Relaxed structures: P63/mmc AuSn(10-10) on P63/mmc WS2(0001)

3 cells of AuSn(10-10) on 8 of WS2(0001), with [0001] along [1-100]; the film is strained by −1.8% and −2.6% in the plane and +2.8% along its normal. The learned potential PET-MAD placed the film on the substrate, for up to three pairs of terminations. DFT then relaxed up to 6 Å on each side of the interface, with the rest of the substrate held and the rest of the film rigid, and the same atoms of each slab alone.

The interface (24 Au, 64 S, 24 Sn and 32 W atoms), relaxed in r2SCAN+rVV10:
144
Lattice="0 5.4861 0 -12.6696 0 0 0 0 51.2" pbc="T T F"
S -11.085 0.913 6.54
S -7.917 0.913 6.54
S -4.75 0.913 6.54
S -1.583 0.913 6.54
S -9.501 3.656 6.54
S -6.334 3.656 6.54
S -3.166 3.656 6.54
S 0.001 3.656 6.54
W -9.503 1.827 8.101
W -6.335 1.827 8.101
W -3.168 1.827 8.101
W 0 1.827 8.101
W -11.086 4.57 8.101
W -7.919 4.57 8.101
W -4.752 4.57 8.101
W -1.584 4.57 8.101
S -11.086 0.914 9.664
S -7.918 0.914 9.664
S -4.751 0.914 9.664
S -1.584 0.914 9.664
S -9.502 3.657 9.664
S -6.335 3.657 9.664
S -3.167 3.657 9.664
S 0 3.657 9.664
S -9.502 1.829 12.716
S -6.335 1.829 12.716
S -3.167 1.829 12.716
S 0 1.829 12.716
S -11.086 4.572 12.716
S -7.918 4.572 12.716
S -4.751 4.572 12.716
S -1.584 4.572 12.716
W -11.086 0.914 14.278
W -7.918 0.914 14.278
W -4.751 0.914 14.278
W -1.584 0.914 14.278
W -9.502 3.657 14.278
W -6.335 3.657 14.278
W -3.167 3.657 14.278
W 0 3.657 14.278
S -9.502 1.829 15.84
S -6.335 1.829 15.84
S -3.167 1.829 15.84
S 0 1.829 15.84
S -11.086 4.572 15.84
S -7.918 4.572 15.84
S -4.751 4.572 15.84
S -1.584 4.572 15.84
S -11.086 0.914 18.926
S -7.918 0.914 18.926
S -4.751 0.914 18.926
S -1.584 0.914 18.926
S -9.502 3.657 18.926
S -6.335 3.657 18.926
S -3.167 3.657 18.926
S 0 3.657 18.926
W -9.502 1.829 20.488
W -6.335 1.829 20.488
W -3.167 1.829 20.488
W 0 1.829 20.488
W -11.086 4.572 20.488
W -7.918 4.572 20.488
W -4.751 4.572 20.488
W -1.584 4.572 20.488
S -11.086 0.914 22.05
S -7.918 0.914 22.05
S -4.751 0.914 22.05
S -1.584 0.914 22.05
S -9.502 3.657 22.05
S -6.335 3.657 22.05
S -3.167 3.657 22.05
S 0 3.657 22.05
S -9.496 1.82 25.072
S -6.327 1.829 25.093
S -3.169 1.83 25.095
S -0.004 1.821 25.075
S -11.085 4.565 25.068
S -7.908 4.572 25.08
S -4.748 4.58 25.095
S -1.59 4.574 25.084
W -11.084 0.911 26.634
W -7.916 0.914 26.649
W -9.499 3.648 26.628
W 0 3.649 26.631
W -4.748 0.919 26.665
W -1.582 0.916 26.653
W -6.331 3.659 26.651
W -3.167 3.661 26.654
S -12.66 1.826 28.213
S -9.506 1.825 28.21
S -6.339 1.833 28.228
S -3.16 1.835 28.231
S -11.083 4.562 28.181
S -7.922 4.567 28.202
S -4.75 4.574 28.227
S -1.576 4.569 28.208
Sn -6.953 5.335 31.012
Sn -2.758 5.316 30.996
Sn -11.195 5.388 31.031
Au -9.04 1.252 32.124
Au -0.688 1.251 32.135
Au -4.84 1.246 32.194
Au -4.863 3.944 32.167
Au -9.102 3.952 32.165
Au -0.604 3.952 32.163
Sn -11.191 2.567 33.406
Sn -6.973 2.614 33.42
Sn -2.738 2.634 33.424
Sn -9.079 5.348 34.621
Sn -4.854 5.332 34.641
Sn -0.629 5.346 34.623
Au -6.969 1.227 35.94
Au -2.74 1.231 35.934
Au -11.188 3.955 35.92
Au -6.972 3.964 35.945
Au -11.187 1.221 35.957
Au -2.736 3.968 35.953
Sn -9.078 2.594 37.265
Sn -4.854 2.594 37.265
Sn -0.631 2.594 37.265
Sn -11.189 5.337 38.443
Sn -6.966 5.337 38.443
Sn -2.743 5.337 38.443
Au -9.078 1.222 39.783
Au -4.855 1.222 39.783
Au -0.631 1.222 39.783
Au -9.078 3.966 39.784
Au -4.854 3.966 39.784
Au -0.631 3.966 39.784
Sn -11.188 2.595 41.056
Sn -6.965 2.595 41.056
Sn -2.742 2.595 41.056
Sn -9.046 5.335 42.328
Sn -4.823 5.335 42.328
Sn -0.6 5.335 42.328
Au -11.159 1.213 43.552
Au -6.936 1.213 43.552
Au -2.712 1.213 43.552
Au -11.156 3.974 43.562
Au -6.933 3.974 43.562
Au -2.71 3.974 43.562
Sn -9.045 2.591 44.805
Sn -4.822 2.591 44.805
Sn -0.599 2.591 44.805

The strained slab of P63/mmc AuSn(10-10) alone (24 Au and 24 Sn atoms), relaxed in r2SCAN+rVV10:
48
Lattice="0 5.4861 0 -12.6696 0 0 0 0 28" pbc="T T F"
Sn -11.096 5.343 7.088
Sn -6.872 5.332 7.088
Sn -2.65 5.334 7.087
Au -8.978 1.236 8.299
Au -4.76 1.238 8.297
Au -0.542 1.236 8.3
Au -8.989 3.951 8.304
Au -4.761 3.953 8.305
Au -0.535 3.951 8.302
Sn -11.101 2.588 9.549
Sn -6.877 2.594 9.549
Sn -2.655 2.594 9.549
Sn -9.063 5.337 10.773
Sn -4.84 5.34 10.772
Sn -0.617 5.334 10.772
Au -11.179 1.226 12.077
Au -6.955 1.227 12.077
Au -2.731 1.227 12.076
Au -11.178 3.961 12.078
Au -6.955 3.962 12.078
Au -2.733 3.962 12.079
Sn -9.071 2.594 13.404
Sn -4.848 2.594 13.404
Sn -0.624 2.594 13.404
Sn -11.183 5.337 14.581
Sn -6.959 5.337 14.581
Sn -2.736 5.337 14.581
Au -9.071 1.222 15.922
Au -4.848 1.222 15.922
Au -0.625 1.222 15.922
Au -9.071 3.966 15.922
Au -4.848 3.966 15.922
Au -0.624 3.966 15.922
Sn -11.181 2.595 17.195
Sn -6.958 2.595 17.195
Sn -2.735 2.595 17.195
Sn -9.04 5.336 18.467
Sn -4.816 5.336 18.467
Sn -0.593 5.336 18.467
Au -11.152 1.213 19.691
Au -6.929 1.213 19.691
Au -2.706 1.213 19.691
Au -11.15 3.974 19.701
Au -6.926 3.974 19.701
Au -2.703 3.974 19.701
Sn -9.038 2.591 20.944
Sn -4.815 2.591 20.944
Sn -0.592 2.591 20.944
